Relaxed surfaces of LiCu5Nb2S8 (I-4m2)

Miller indices refer to the conventional cell with roughly a = 7.8 Å, c = 11.2 Å. A slab's termination, or an adsorbate's site, needn't be the most stable one. Unless it was free, the lattice is the bulk crystal's, which may come from another functional.

A (001) slab (10 Cu, 2 Li, 4 Nb and 16 S atoms), relaxed in r2SCAN with the first 10 atoms held:
32
Lattice="7.7585 0 0 0 7.7585 0 0 0 26.1527" pbc="T T F"
S 3.879 2.002 11.49
S 3.879 5.757 11.49
S 0 1.895 11.627
S 0 5.864 11.627
Cu 0 0 13.076
Li 3.879 3.879 13.076
S 1.895 0 14.526
S 5.864 0 14.526
S 2.002 3.879 14.663
S 5.757 3.879 14.663
Li 0 0 7.468
S 1.915 3.879 8.925
S 5.844 3.879 8.925
S 1.864 0 8.957
S 5.895 0 8.957
Nb 3.879 3.879 10.117
Nb 0 0 10.322
Cu 1.897 1.988 10.262
Cu 5.862 1.988 10.262
Cu 1.897 5.771 10.262
Cu 5.862 5.771 10.262
Nb 0 0 15.907
Cu 1.928 1.937 15.905
Cu 5.831 1.937 15.905
Nb 3.879 3.879 15.944
Cu 1.928 5.821 15.905
Cu 5.831 5.821 15.905
S 0 1.903 17.174
S 0 5.856 17.174
S 3.879 1.966 17.31
S 3.879 5.792 17.31
Cu 3.879 3.879 18.47

A (110) slab (10 Cu, 2 Li, 4 Nb and 16 S atoms), relaxed in r2SCAN:
32
Lattice="7.9014 0 0 -0.2831 7.8963 0 0 0 25.7522" pbc="T T F"
Cu 5.69 2.043 7.727
S -0.065 5.738 8.699
S 7.61 2.007 8.812
S 3.849 1.992 8.942
S 3.875 5.916 8.922
Nb 1.829 5.833 9.966
Cu 7.72 3.952 10.136
Li 7.459 7.687 10.072
Cu 3.697 7.833 10.22
Nb 5.781 2.009 10.282
Cu 3.894 4.021 10.258
S 1.676 7.706 11.327
S 1.821 3.99 11.396
S 5.816 0.152 11.617
S 5.832 3.915 11.569
Cu 1.691 5.879 12.736
Cu 5.896 2.047 13.016
S 3.582 6.027 14.135
S -0.177 5.876 14.184
S 4.07 1.997 14.425
S 7.789 1.986 14.357
Nb 1.725 5.995 15.47
Cu 7.548 7.809 15.494
Cu 3.731 7.869 15.533
Cu 7.755 3.988 15.616
Li 4.012 4.115 15.681
Nb 5.946 1.911 15.786
S 1.956 0.03 16.81
S 5.654 7.76 16.831
S 1.793 4.168 16.94
S 5.974 3.808 17.053
Cu 1.688 6.085 18.025

A (001) slab (10 Cu, 2 Li, 4 Nb and 16 S atoms), relaxed in r2SCAN with the first 16 atoms held:
32
Lattice="7.7585 0 0 0 7.7585 0 0 0 24.7032" pbc="T T F"
S 0 1.878 10.04
S 0 5.881 10.04
S 3.879 1.985 10.177
S 3.879 5.774 10.177
Li 0 0 11.627
Cu 3.879 3.879 11.627
S 1.985 3.879 13.076
S 5.774 3.879 13.076
S 1.878 0 13.213
S 5.881 0 13.213
Nb 3.879 3.879 14.398
Nb 0 0 14.542
Cu 1.916 1.963 14.47
Cu 5.843 1.963 14.47
Cu 1.916 5.795 14.47
Cu 5.843 5.795 14.47
S 1.967 0 7.512
S 5.792 0 7.512
S 1.977 3.879 7.561
S 5.782 3.879 7.561
Nb 0 0 8.677
Cu 1.961 1.922 8.795
Cu 5.798 1.922 8.795
Nb 3.879 3.879 8.804
Cu 1.961 5.837 8.795
Cu 5.798 5.837 8.795
S 3.879 2.008 15.779
S 3.879 5.75 15.779
S 0 1.895 15.943
S 0 5.863 15.943
Cu 0 0 17.121
Li 3.879 3.879 17.249

A (100) slab (15 Cu, 3 Li, 6 Nb and 24 S atoms), relaxed in r2SCAN:
48
Lattice="7.7585 0 0 0 11.3727 0 0 0 26.3702" pbc="T T F"
S 0 6.902 7.08
S 0 1.595 7.254
Cu 1.25 5.472 8.106
Cu 6.509 5.472 8.106
Li 0 11.089 8.88
Nb 0 2.7 9.158
Nb 0 8.093 9.199
S 1.806 9.446 9.202
S 5.952 9.446 9.202
S 1.93 4.029 9.568
S 5.828 4.029 9.568
Cu 0 5.198 10.267
S 0 1.181 10.914
Cu 1.905 8.406 11.23
Cu 5.854 8.406 11.23
S 3.879 1.126 11.297
Cu 1.892 2.395 11.276
Cu 5.867 2.395 11.276
S 3.879 7.084 11.297
S 0 7.098 11.354
Nb 3.879 2.465 13.185
S 1.954 3.728 13.185
S 5.804 3.728 13.185
Li 3.879 5.433 13.185
Nb 3.879 8.384 13.185
S 1.994 9.729 13.185
S 5.765 9.729 13.185
Cu 3.879 11.112 13.185
S 0 7.098 15.016
S 3.879 1.126 15.074
Cu 1.892 2.395 15.094
Cu 5.867 2.395 15.094
S 3.879 7.084 15.074
Cu 1.905 8.406 15.14
Cu 5.854 8.406 15.14
S 0 1.181 15.456
Cu 0 5.198 16.103
S 1.93 4.029 16.802
S 5.828 4.029 16.802
Nb 0 2.7 17.212
Nb 0 8.093 17.171
S 1.806 9.446 17.168
S 5.952 9.446 17.168
Li 0 11.089 17.49
Cu 1.25 5.472 18.264
Cu 6.509 5.472 18.264
S 0 1.595 19.117
S 0 6.902 19.29

A (103) slab (20 Cu, 4 Li, 8 Nb and 32 S atoms), relaxed in r2SCAN with the first 24 atoms held:
64
Lattice="7.7585 0 0 -3.8793 12.9527 0 0 0 28.2113" pbc="T T F"
Li 0 4.993 12.029
Cu -1.963 11.49 12.018
Cu 1.963 11.49 12.018
S 1.985 0.871 12.429
S 5.774 0.871 12.429
S 3.879 7.412 12.46
S 0 7.376 12.63
Nb 3.879 9.695 12.816
Cu 3.879 1.507 13.732
Cu -1.963 7.962 13.742
Cu 1.963 7.962 13.742
S -2.002 10.278 14.009
S 2.002 10.278 14.009
S 3.879 3.846 14.202
S 0 4.002 14.278
Nb 0 6.272 14.647
Cu 1.963 4.519 15.424
Cu 5.795 4.519 15.424
Li 3.879 10.974 15.435
S -1.895 6.853 15.835
S 1.895 6.853 15.835
S 3.879 0.441 15.866
S 0 0.405 16.036
Nb 3.879 2.724 16.222
S 0 5.053 7.446
S 3.879 5.183 7.416
Nb 3.879 7.392 7.827
Cu 1.945 5.608 8.644
Cu 5.814 5.608 8.644
Li 0 11.959 8.657
S 0 1.434 9.104
S -2.049 7.89 9.062
S 2.049 7.89 9.062
S 3.879 1.366 9.202
Nb 0 3.735 9.317
Cu 1.877 1.976 10.345
Cu 5.881 1.976 10.345
Cu 3.879 8.43 10.358
S 1.862 4.298 10.574
S 5.897 4.298 10.574
S 3.879 10.829 10.803
S 0 10.977 10.843
Nb 3.879 0.304 11.243
Cu 0 7.507 17.143
Cu 1.951 0.995 17.162
Cu 5.808 0.995 17.162
S 2.01 3.314 17.425
S 5.748 3.314 17.425
S 3.879 9.917 17.616
S 0 9.809 17.661
Nb 3.879 12.172 17.993
Li 3.879 4.391 18.805
Cu -1.97 10.374 18.83
Cu 1.97 10.374 18.83
S 0 6.395 19.2
S -1.972 12.759 19.232
S 1.972 12.759 19.232
Nb 0 8.664 19.705
Cu 2.103 6.96 20.101
Cu 5.655 6.96 20.101
Cu 0 0.322 20.278
S 3.879 5.825 20.558
S -1.979 9.123 20.766
S 1.979 9.123 20.766
